Relaxed surfaces of ThC2 (C2/c)

Miller indices refer to the conventional cell with roughly a = 6.7 Å, b = 4.2 Å, c = 6.7 Å, beta = 103.1°. A slab's termination, or an adsorbate's site, needn't be the most stable one. Unless it was free, the lattice is the bulk crystal's, which may come from another functional.

A (10-1) slab (20 C and 10 Th atoms), relaxed in r2SCAN:
30
Lattice="4.2551 0 0 0 8.3472 0 0 0 26.2289" pbc="T T F"
C 2.671 2.73 7.787
C 3.68 3.565 7.759
C 3.712 6.904 7.787
C 2.702 7.739 7.759
Th 0.837 1.049 7.975
Th 1.291 5.223 7.975
C 0.564 1.449 10.449
C 1.563 5.623 10.449
C 1.584 0.58 10.473
Th 3.029 3.105 10.517
C 0.543 4.753 10.473
Th 3.353 7.278 10.517
Th 1.225 1.033 13.114
C 3.69 2.682 13.123
C 2.693 3.557 13.106
Th 0.903 5.206 13.114
C 2.693 6.856 13.123
C 3.69 7.73 13.106
Th 3.353 3.134 15.712
Th 3.029 7.308 15.712
C 0.564 0.616 15.78
C 1.584 1.486 15.756
C 1.563 4.79 15.78
C 0.543 5.66 15.756
Th 0.837 1.016 18.254
Th 1.291 5.19 18.254
C 3.712 3.509 18.442
C 2.671 7.682 18.442
C 2.702 2.674 18.47
C 3.68 6.847 18.47

A (111) slab (20 C and 10 Th atoms), relaxed in r2SCAN:
30
Lattice="3.9819 0 0 0.9428 7.9228 0 0 0 28.8555" pbc="T T F"
C 0.817 5.993 7.817
C 0.721 2.362 8.452
Th 2.566 3.949 8.458
C 3.715 1.486 8.561
Th 2.791 7.86 8.779
C 4.623 5.889 9.106
C 2.402 3.944 10.796
C 2.373 0.409 11.372
Th 4.2 2.029 11.354
C 2.349 7.409 11.44
Th 4.506 5.797 11.567
C 2.308 3.895 12.126
C 4.121 1.916 13.772
Th 2.879 7.893 14.289
C 1.049 6.288 14.378
C 4.066 5.392 14.477
Th 2.236 3.787 14.566
C 4.033 1.841 15.083
C 2.807 7.785 16.73
Th 4.591 5.883 17.289
C 2.766 4.271 17.416
Th 3.954 1.729 17.502
C 1.799 3.348 17.484
C 2.713 7.736 18.06
C 4.474 5.791 19.749
Th 2.324 3.82 20.076
C 0.457 2.271 20.294
C 3.451 1.395 20.404
Th 2.549 7.731 20.398
C 4.298 5.687 21.038
